Relaxed surfaces of AlIrBa (P4/nmm)

Miller indices refer to the conventional cell with roughly a = 4.3 Å, c = 8.2 Å. A slab's termination, or an adsorbate's site, needn't be the most stable one. Unless it was free, the lattice is the bulk crystal's, which may come from another functional.

A (001) slab (4 Al, 4 Ba and 4 Ir atoms), relaxed in r2SCAN+rVV10:
12
Lattice="4.1772 0 0 0 4.1772 0 0 0 29.9584" pbc="T T F"
Ba 3.133 3.133 7.85
Ir 1.044 1.044 9.348
Al 3.133 1.044 10.709
Al 1.044 3.133 10.709
Ir 3.133 3.133 12.105
Ba 1.044 1.044 13.517
Ba 3.133 3.133 16.441
Ir 1.044 1.044 17.853
Al 3.133 1.044 19.249
Al 1.044 3.133 19.249
Ir 3.133 3.133 20.61
Ba 1.044 1.044 22.109

A (103) slab (10 Al, 10 Ba and 10 Ir atoms), relaxed in r2SCAN+rVV10:
30
Lattice="4.1772 0 0 0 15.1643 0 0 0 28.6836" pbc="T T F"
Ba 1.044 2.272 7.865
Ir 3.133 4.703 8.124
Al 1.044 5.294 9.126
Ba 1.044 14.04 10.235
Ir 3.133 1.384 10.358
Al 3.133 3.838 10.359
Ba 3.133 7.109 11.046
Al 1.044 2.19 11.495
Ir 1.044 4.732 11.53
Ba 1.044 10.697 12.507
Ir 3.133 13.188 12.632
Al 3.133 0.504 12.665
Ir 1.044 1.271 13.83
Al 1.044 13.953 13.771
Ba 3.133 3.797 13.879
Ba 1.044 7.176 14.805
Ir 3.133 9.702 14.854
Al 3.133 12.184 14.913
Al 1.044 10.469 16.018
Ir 1.044 12.949 16.051
Ba 3.133 0.276 16.176
Ir 3.133 6.241 17.153
Al 3.133 8.783 17.188
Ba 1.044 3.864 17.638
Al 1.044 7.135 18.324
Ir 1.044 9.589 18.326
Ba 3.133 12.097 18.449
Al 3.133 5.678 19.557
Ir 1.044 6.269 20.56
Ba 3.133 8.7 20.818

A (113) slab (12 Al, 12 Ba and 12 Ir atoms), relaxed in r2SCAN+rVV10:
36
Lattice="5.9075 0 0 2.9537 12.3059 0 0 0 28.0447" pbc="T T F"
Ba 5.907 3.292 8.045
Ir 2.954 4.107 9.24
Ba 5.907 9.031 9.24
Al 1.588 6.12 9.328
Al 4.319 6.12 9.328
Ir 2.954 8.134 9.472
Ba 2.954 1.031 9.938
Ir 5.907 1.997 11.115
Al 1.483 3.98 11.243
Al 4.424 3.98 11.243
Ir 5.907 6.018 11.203
Ba 2.954 11.089 11.718
Ba 2.954 7.077 12.212
Ir 5.907 12.016 12.931
Al 1.486 1.722 13.113
Al 4.421 1.722 13.113
Ir 2.954 3.75 13.254
Ba 5.907 8.856 13.706
Ba 5.907 4.666 14.338
Ir 2.954 9.771 14.791
Al 4.421 11.8 14.932
Al 7.394 11.8 14.932
Ir 5.907 1.505 15.114
Ba 2.954 6.444 15.832
Ba 2.954 2.432 16.326
Ir 5.907 7.504 16.842
Al 4.424 9.542 16.801
Al 7.391 9.542 16.801
Ir 5.907 11.524 16.93
Ba 5.907 0.185 18.106
Ir 2.954 5.387 18.573
Al 4.319 7.402 18.716
Al 7.496 7.402 18.716
Ba 5.907 4.491 18.805
Ir 2.954 9.414 18.805
Ba 5.907 10.229 20

A (102) slab (10 Al, 10 Ba and 10 Ir atoms), relaxed in r2SCAN+rVV10:
30
Lattice="4.1772 0 0 0 11.9461 0 0 0 31.1816" pbc="T T F"
Ir 3.133 2.847 8.128
Ba 1.044 0.404 8.377
Al 1.044 3.626 8.993
Al 3.133 2.462 10.491
Ba 3.133 5.81 10.47
Ir 3.133 0.074 11.038
Ba 1.044 9.598 11.383
Ir 1.044 3.582 11.461
Al 1.044 1.09 11.973
Al 3.133 11.553 13.473
Ba 3.133 3.089 13.909
Ir 3.133 9.093 13.871
Ba 1.044 6.58 14.226
Ir 1.044 0.584 14.444
Al 1.044 10.055 14.879
Al 3.133 8.517 16.303
Ir 3.133 6.041 16.738
Ba 3.133 0.045 16.956
Ba 1.044 3.536 17.273
Ir 1.044 9.479 17.311
Al 1.044 7.019 17.709
Al 3.133 5.535 19.208
Ir 3.133 3.044 19.721
Ba 3.133 8.973 19.799
Ir 1.044 6.551 20.143
Ba 1.044 0.815 20.711
Al 1.044 4.163 20.691
Al 3.133 2.999 22.189
Ba 3.133 6.221 22.805
Ir 1.044 3.779 23.054
